Relaxed structures: Cm ScAl3N4(010) [wurtzite (11-20)] on P42/mnm SnO2(101)

2 cells of ScAl3N4(010) on 4 of SnO2(101), with [100] along [1-2-1]; the film is strained by +0.3% and −4.0% in the plane and +1.7% along its normal. The learned potential PET-MAD placed the film on the substrate, for up to three pairs of terminations. DFT then relaxed up to 6 Å on each side of the interface, with the rest of the substrate held and the rest of the film rigid, and the same atoms of each slab alone.

The interface (72 Al, 96 N, 112 O, 24 Sc and 56 Sn atoms), relaxed in r2SCAN+rVV10:
360
Lattice="9.5039 5.7317 0 -9.5039 5.7317 0 0 0 50.4" pbc="T T F"
O 0.876 0.989 6.699
O -3.257 3.851 6.698
O 1.494 3.852 6.698
O 6.246 3.852 6.698
O -3.876 6.72 6.699
O 0.876 6.72 6.699
O 5.628 6.72 6.699
O 1.494 9.583 6.698
Sn -2.557 2.227 7.572
Sn 2.195 2.227 7.572
Sn -4.57 5.092 7.572
Sn 0.182 5.092 7.572
Sn 4.934 5.092 7.572
Sn -2.557 7.959 7.572
Sn 2.195 7.959 7.572
Sn 0.182 10.824 7.572
O -0.911 3.379 8.272
O 3.84 3.379 8.272
O -6.218 6.245 8.27
O -1.466 6.245 8.27
O 3.286 6.245 8.27
O 8.038 6.245 8.27
O -0.912 9.11 8.272
O 3.84 9.11 8.272
O -3.297 2.027 9.453
O 1.455 2.027 9.453
O -3.832 4.892 9.454
O 0.92 4.892 9.454
O 5.672 4.892 9.454
O -3.297 7.759 9.453
O 1.455 7.759 9.453
O 0.92 10.623 9.454
Sn -4.784 3.222 10.179
Sn -0.032 3.222 10.179
Sn 4.72 3.222 10.179
Sn -7.097 6.088 10.179
Sn -2.345 6.088 10.179
Sn 2.407 6.088 10.179
Sn 7.159 6.088 10.179
Sn -0.032 8.953 10.179
O -0.927 1.568 11
O -6.204 4.433 10.998
O -1.452 4.433 10.998
O 3.3 4.433 10.998
O -5.679 7.3 11
O -0.927 7.3 11
O 3.825 7.299 11
O -1.452 10.165 10.998
O -3.828 3.098 12.027
O 0.924 3.098 12.027
O -8.052 5.964 12.027
O -3.299 5.964 12.027
O 1.452 5.964 12.027
O 6.204 5.964 12.027
O -3.828 8.829 12.027
O 0.924 8.829 12.027
Sn 0 1.436 12.839
Sn -7.128 4.302 12.839
Sn -2.376 4.302 12.839
Sn 2.376 4.302 12.839
Sn 7.128 4.302 12.839
Sn -4.752 7.168 12.839
Sn 0 7.168 12.839
Sn 4.752 7.168 12.839
O -1.452 2.64 13.651
O 3.3 2.64 13.651
O -5.675 5.506 13.651
O -0.924 5.506 13.651
O 3.828 5.506 13.651
O 8.58 5.506 13.651
O -1.452 8.372 13.651
O 3.299 8.372 13.651
O 0.924 1.306 14.684
O -3.3 4.172 14.684
O 1.452 4.172 14.684
O 6.204 4.172 14.684
O -3.828 7.037 14.684
O 0.924 7.037 14.684
O 5.675 7.037 14.684
O 1.452 9.903 14.684
Sn -2.376 2.51 15.496
Sn 2.376 2.51 15.496
Sn -4.752 5.376 15.496
Sn 0 5.376 15.496
Sn 4.752 5.376 15.496
Sn -2.376 8.242 15.496
Sn 2.376 8.242 15.496
Sn 0 11.107 15.496
O -5.676 3.714 16.308
O -0.924 3.714 16.308
O 3.828 3.714 16.308
O -6.204 6.58 16.308
O -1.452 6.58 16.308
O 3.3 6.58 16.308
O 8.052 6.58 16.308
O -0.923 9.446 16.308
O -3.299 2.38 17.341
O 1.452 2.38 17.341
O -8.58 5.246 17.341
O -3.828 5.246 17.341
O 0.923 5.246 17.341
O 5.676 5.246 17.341
O -3.3 8.111 17.341
O 1.452 8.111 17.341
Sn -4.752 3.584 18.153
Sn 0 3.584 18.153
Sn 4.752 3.584 18.153
Sn -7.128 6.45 18.153
Sn -2.376 6.45 18.153
Sn 2.376 6.45 18.153
Sn 7.128 6.45 18.153
Sn 0 9.316 18.153
O -0.924 1.922 18.965
O -6.204 4.788 18.965
O -1.452 4.788 18.965
O 3.3 4.788 18.965
O -5.676 7.654 18.965
O -0.923 7.654 18.965
O 3.828 7.654 18.965
O -1.452 10.52 18.965
O 6.138 6.239 19.942
O 1.358 6.286 19.942
O 1.002 9.148 19.932
O -3.801 3.426 19.964
O 0.904 3.364 20.005
O -8.063 6.279 19.983
O -3.366 6.309 19.991
O -3.777 9.16 20.026
Sn -7.069 4.63 20.74
Sn -0.083 1.672 20.83
Sn -2.362 4.661 20.771
Sn 2.199 4.665 20.828
Sn 7.178 4.658 20.804
Sn 4.772 7.462 20.799
Sn 0.028 7.572 20.804
Sn -4.778 7.568 20.874
O 3.302 8.654 21.541
O -1.137 6.105 21.622
O -1.421 3.033 21.692
O 3.446 3.291 21.739
O -5.768 5.929 21.706
O 3.645 5.888 21.671
O 8.443 5.916 21.666
O -1.101 9.003 21.731
O 1.06 1.619 22.539
O -3.385 4.535 22.506
O 1.609 10.176 22.547
O 0.863 4.605 22.566
O 1.104 7.212 22.601
O 5.622 7.371 22.571
O 6.386 4.492 22.739
O -4.066 7.584 22.822
Sn 4.434 4.634 23.065
Sn -2.592 2.821 23.386
Sn -4.592 5.786 23.433
Sn 2.505 8.446 23.404
Sn -0.441 6.148 23.552
Sn -1.248 9.718 23.696
Sn 1.348 3.101 23.786
Sn -7.954 5.805 23.921
O -5.41 3.94 24.047
O -1.666 7.669 24.043
O 2.834 4.251 24.226
O -1.538 4.442 24.232
O 9.152 5.929 24.337
O -6.717 7.306 24.394
O 0.537 9.006 24.368
O 4.55 5.902 24.587
N -2.521 1.803 25.244
Sc 2.324 5.746 25.422
Sc -3.085 8.178 25.385
Al -0.766 1.317 25.636
N 7.292 4.439 25.595
Al 5.991 5.857 25.557
N -4.525 5.981 25.615
N 0.18 6.014 25.637
N 2.699 7.807 25.629
N 0.338 2.897 25.655
N -7.338 4.884 25.692
Al -5.571 4.356 25.776
Al -0.803 4.432 25.829
Al -5.775 7.45 25.912
Al 1.283 8.965 25.911
N 4.717 3.206 26.013
Sc -3.048 2.692 27.099
Al -0.551 7.083 27.144
N -2.343 7.355 27.091
N 2.379 4.692 27.155
Al -3.36 5.826 27.193
Al -1.201 10.252 27.218
N -0.435 0.53 27.272
Al 1.409 3.102 27.271
N -4.925 3.506 27.29
Al 4.19 4.313 27.322
N -2.001 4.474 27.26
N 5.061 6.11 27.275
Al 3.731 7.551 27.265
N 2.64 1.724 27.427
Sc -7.953 5.757 27.369
N 0.189 8.876 27.366
Sc -3.071 8.424 28.704
N -2.495 1.833 28.835
Sc 1.742 5.662 28.81
N -4.452 6.058 28.843
Al -0.707 1.484 28.879
N 0.286 3.161 28.857
Al -5.403 4.377 28.901
Al -1.048 4.581 28.898
N 7.363 4.556 28.87
N -7.218 4.652 28.871
Al 6.073 5.95 28.897
N -0.204 6.276 28.855
N 2.695 7.502 28.857
Al 1.301 8.806 28.924
N 4.531 3.455 28.972
Al -5.806 7.496 28.96
N -2.465 7.555 30.443
N -0.266 0.573 30.474
N 2.666 1.74 30.54
Sc -3.057 2.809 30.488
Al 1.322 3.092 30.503
N -4.99 3.468 30.5
Al 4.099 4.358 30.525
N -2.061 4.624 30.502
N 2.287 4.678 30.477
Sc -7.824 5.659 30.51
Al -3.421 5.966 30.495
N 5.008 6.065 30.506
Al -0.668 7.186 30.47
Al 3.686 7.493 30.496
N 0.249 8.896 30.511
Al -1.107 10.314 30.468
Al -0.672 1.47 32.119
N -2.476 1.792 32.118
N 0.249 3.171 32.117
N 4.528 3.46 32.119
Al -5.424 4.336 32.119
Al -1.065 4.625 32.118
N 7.447 4.631 32.118
N -7.228 4.658 32.118
Sc 1.714 5.676 32.118
Al 6.059 5.944 32.117
N -4.503 6.036 32.117
N -0.224 6.326 32.119
Al -5.817 7.491 32.118
N 2.695 7.497 32.118
Sc -3.038 8.541 32.118
Al 1.307 8.81 32.117
N -0.224 0.594 33.746
N 2.695 1.765 33.746
Sc -3.038 2.81 33.746
Al 1.307 3.078 33.745
N -4.976 3.46 33.746
Al 4.079 4.336 33.747
N -2.056 4.631 33.746
N 2.276 4.658 33.745
Sc -7.79 5.676 33.746
Al -3.445 5.944 33.745
N 5.001 6.036 33.745
Al -0.673 7.202 33.747
N -2.476 7.523 33.745
Al 3.687 7.491 33.745
N 0.249 8.902 33.745
Al -1.065 10.357 33.745
Al -0.672 1.47 35.374
N -2.476 1.792 35.373
N 0.249 3.171 35.373
N 4.528 3.46 35.374
Al -5.424 4.336 35.374
Al -1.065 4.625 35.373
N 7.447 4.631 35.373
N -7.228 4.658 35.373
Sc 1.714 5.676 35.373
Al 6.059 5.944 35.373
N -4.503 6.036 35.373
N -0.224 6.326 35.374
Al -5.817 7.491 35.373
N 2.695 7.497 35.373
Sc -3.038 8.541 35.373
Al 1.307 8.81 35.373
N -0.224 0.594 37.002
N 2.695 1.765 37.001
Sc -3.038 2.81 37.001
Al 1.307 3.078 37
N -4.976 3.46 37.002
Al 4.079 4.336 37.002
N -2.056 4.631 37.001
N 2.276 4.658 37.001
Sc -7.79 5.676 37.001
Al -3.445 5.944 37
N 5.001 6.036 37
Al -0.673 7.202 37.002
N -2.476 7.523 37.001
Al 3.687 7.491 37.001
N 0.249 8.902 37
Al -1.065 10.357 37.001
Al -0.672 1.47 38.63
N -2.476 1.792 38.628
N 0.249 3.171 38.628
N 4.528 3.46 38.629
Al -5.424 4.336 38.63
Al -1.065 4.625 38.628
N 7.447 4.631 38.628
N -7.228 4.658 38.628
Sc 1.714 5.676 38.628
Al 6.059 5.944 38.628
N -4.503 6.036 38.628
N -0.224 6.326 38.629
Al -5.817 7.491 38.628
N 2.695 7.497 38.628
Sc -3.038 8.541 38.628
Al 1.307 8.81 38.628
N -0.229 0.583 40.246
N 2.693 1.743 40.224
Al 1.329 3.079 40.216
N -4.981 3.449 40.246
Al 4.077 4.331 40.246
N -2.059 4.609 40.224
Al -3.423 5.945 40.216
N 5.016 6.037 40.24
Al -0.675 7.197 40.246
Al 3.687 7.471 40.203
N 0.264 8.903 40.24
Al -1.065 10.337 40.203
Sc -3.036 2.787 40.293
N 2.274 4.683 40.307
Sc -7.788 5.653 40.293
N -2.478 7.548 40.307
N 7.395 4.589 41.801
N 2.643 7.455 41.801
Al -0.627 1.447 41.903
N 0.287 3.154 41.851
N 4.479 3.413 41.877
Al -5.379 4.313 41.903
Al -1.077 4.538 41.871
N -4.465 6.019 41.851
Al 6.092 5.955 41.86
N -0.273 6.279 41.877
Al -5.829 7.404 41.871
Al 1.34 8.821 41.86
N -2.44 1.804 41.984
N -7.192 4.67 41.984
Sc 1.661 5.628 42.01
Sc -3.091 8.493 42.01
Al 3.897 7.463 43.128
Al -0.855 10.329 43.128
Al 1.54 2.997 43.252
Al 3.976 4.499 43.286
Al -3.212 5.863 43.252
Al -0.776 7.365 43.286
N -0.147 0.484 43.43
N 2.641 1.592 43.383
N -4.899 3.35 43.43
N -2.111 4.458 43.383
N 4.964 6.015 43.359
N 0.213 8.881 43.359
Sc -2.997 2.73 43.712
N 2.239 4.598 43.669
Sc -7.749 5.595 43.712
N -2.513 7.463 43.669

The strained slab of Cm ScAl3N4(010) [wurtzite (11-20)] alone (72 Al, 96 N and 24 Sc atoms), relaxed in r2SCAN+rVV10:
192
Lattice="9.5039 5.7317 0 -9.5039 5.7317 0 0 0 32" pbc="T T F"
Sc 1.777 5.582 6.839
Sc -2.975 8.448 6.839
N -2.509 1.708 6.87
N -7.261 4.574 6.87
N 0.21 3.13 7.213
N 4.628 3.331 7.154
N -4.542 5.996 7.213
N -0.124 6.197 7.154
N 2.639 7.305 7.203
N -2.113 10.171 7.203
Al -0.769 1.613 7.264
Al -5.521 4.478 7.264
Al 6.292 5.846 7.313
Al 1.54 8.712 7.313
Al -0.846 4.585 7.45
Al -5.598 7.45 7.45
Sc -3.095 2.75 8.535
Sc -7.847 5.616 8.535
N 2.321 4.648 8.565
N -2.431 7.514 8.565
N -0.268 0.534 8.69
Al 1.345 3.077 8.705
N -5.02 3.4 8.69
Al 4.128 4.308 8.663
Al -3.407 5.943 8.705
N 5.044 6.008 8.719
Al -0.624 7.174 8.663
Al 3.683 7.394 8.704
N 0.292 8.874 8.719
Al -1.069 10.26 8.704
N 2.639 1.705 8.771
N -2.113 4.571 8.771
N -2.466 1.812 10.236
N -7.218 4.678 10.236
Sc 1.702 5.644 10.229
Sc -3.05 8.509 10.229
Al -0.662 1.468 10.314
N 0.27 3.176 10.334
N 4.508 3.436 10.325
Al -5.414 4.334 10.314
N 7.444 4.592 10.342
Al 6.097 5.938 10.339
N -4.482 6.042 10.334
N -0.244 6.302 10.325
N 2.692 7.458 10.342
Al 1.346 8.803 10.339
Al -1.077 4.597 10.377
Al -5.829 7.462 10.377
N -0.237 0.587 11.932
Sc -3.053 2.785 11.906
Al 1.318 3.093 11.949
N -4.989 3.452 11.932
Al 4.091 4.34 11.929
N 2.288 4.68 11.907
Sc -7.805 5.651 11.906
Al -3.434 5.959 11.949
N 5.023 6.043 11.935
Al -0.661 7.206 11.929
N -2.464 7.546 11.907
Al 3.686 7.472 11.941
N 0.271 8.909 11.935
Al -1.066 10.338 11.941
N 2.669 1.747 11.967
N -2.083 4.613 11.967
Al -0.67 1.471 13.558
N -2.473 1.792 13.557
N 0.252 3.171 13.556
N 4.531 3.461 13.558
Al -5.422 4.337 13.558
Al -1.062 4.626 13.557
N 7.45 4.631 13.557
N -7.225 4.658 13.557
Sc 1.716 5.676 13.557
Al 6.062 5.945 13.556
N -4.5 6.037 13.556
N -0.221 6.327 13.558
Al -5.814 7.491 13.557
N 2.698 7.497 13.557
Sc -3.036 8.542 13.557
Al 1.31 8.81 13.556
N -0.221 0.595 15.185
N 2.698 1.766 15.185
Sc -3.036 2.81 15.185
Al 1.31 3.079 15.184
N -4.973 3.461 15.185
Al 4.082 4.337 15.186
N -2.054 4.631 15.185
N 2.278 4.658 15.184
Sc -7.788 5.676 15.185
Al -3.442 5.945 15.184
N 5.004 6.037 15.184
Al -0.67 7.202 15.186
N -2.474 7.524 15.184
Al 3.69 7.491 15.184
N 0.252 8.903 15.184
Al -1.062 10.357 15.184
Al -0.67 1.471 16.814
N -2.473 1.792 16.812
N 0.252 3.171 16.812
N 4.531 3.461 16.813
Al -5.422 4.337 16.814
Al -1.062 4.626 16.812
N 7.45 4.631 16.812
N -7.225 4.658 16.812
Sc 1.716 5.676 16.812
Al 6.062 5.945 16.812
N -4.5 6.037 16.812
N -0.221 6.327 16.813
Al -5.814 7.491 16.812
N 2.698 7.497 16.812
Sc -3.036 8.542 16.812
Al 1.31 8.81 16.812
N -0.221 0.595 18.441
N 2.698 1.766 18.44
Sc -3.036 2.81 18.44
Al 1.31 3.079 18.439
N -4.973 3.461 18.441
Al 4.082 4.337 18.441
N -2.054 4.631 18.44
N 2.278 4.658 18.44
Sc -7.788 5.676 18.44
Al -3.442 5.945 18.439
N 5.004 6.037 18.439
Al -0.67 7.202 18.441
N -2.474 7.524 18.44
Al 3.69 7.491 18.44
N 0.252 8.903 18.439
Al -1.062 10.357 18.44
Al -0.67 1.471 20.069
N -2.473 1.792 20.067
N 0.252 3.171 20.067
N 4.531 3.461 20.068
Al -5.422 4.337 20.069
Al -1.062 4.626 20.067
N 7.45 4.631 20.067
N -7.225 4.658 20.067
Sc 1.716 5.676 20.067
Al 6.062 5.945 20.067
N -4.5 6.037 20.067
N -0.221 6.327 20.068
Al -5.814 7.491 20.067
N 2.698 7.497 20.067
Sc -3.036 8.542 20.067
Al 1.31 8.81 20.067
Al 3.69 7.471 21.642
Al -1.062 10.337 21.642
N -0.226 0.583 21.685
N 2.696 1.744 21.663
Sc -3.033 2.787 21.732
Al 1.332 3.08 21.655
N -4.978 3.449 21.685
Al 4.08 4.332 21.685
N -2.056 4.61 21.663
N 2.277 4.683 21.746
Sc -7.785 5.653 21.732
Al -3.42 5.946 21.655
N 5.018 6.037 21.679
Al -0.672 7.198 21.685
N -2.475 7.549 21.746
N 0.266 8.903 21.679
N 7.398 4.59 23.24
N 2.646 7.455 23.24
Al -0.624 1.448 23.342
N 0.29 3.154 23.29
N 4.481 3.413 23.316
Al -5.376 4.314 23.342
Al -1.075 4.538 23.31
N -4.462 6.02 23.29
Al 6.095 5.955 23.299
N -0.271 6.279 23.316
Al -5.827 7.404 23.31
Al 1.343 8.821 23.299
N -2.437 1.804 23.424
N -7.189 4.67 23.424
Sc 1.663 5.628 23.449
Sc -3.089 8.494 23.449
Al 3.9 7.463 24.567
Al -0.852 10.329 24.567
Al 1.543 2.997 24.691
Al 3.978 4.499 24.725
Al -3.209 5.863 24.691
Al -0.774 7.365 24.725
N -2.108 4.458 24.822
N 4.967 6.015 24.799
N -6.86 7.324 24.822
N 0.215 8.881 24.799
N -0.144 0.485 24.869
N -4.896 3.35 24.869
N 2.242 4.598 25.108
N -2.51 7.464 25.108
Sc -2.995 2.73 25.151
Sc -7.747 5.596 25.151
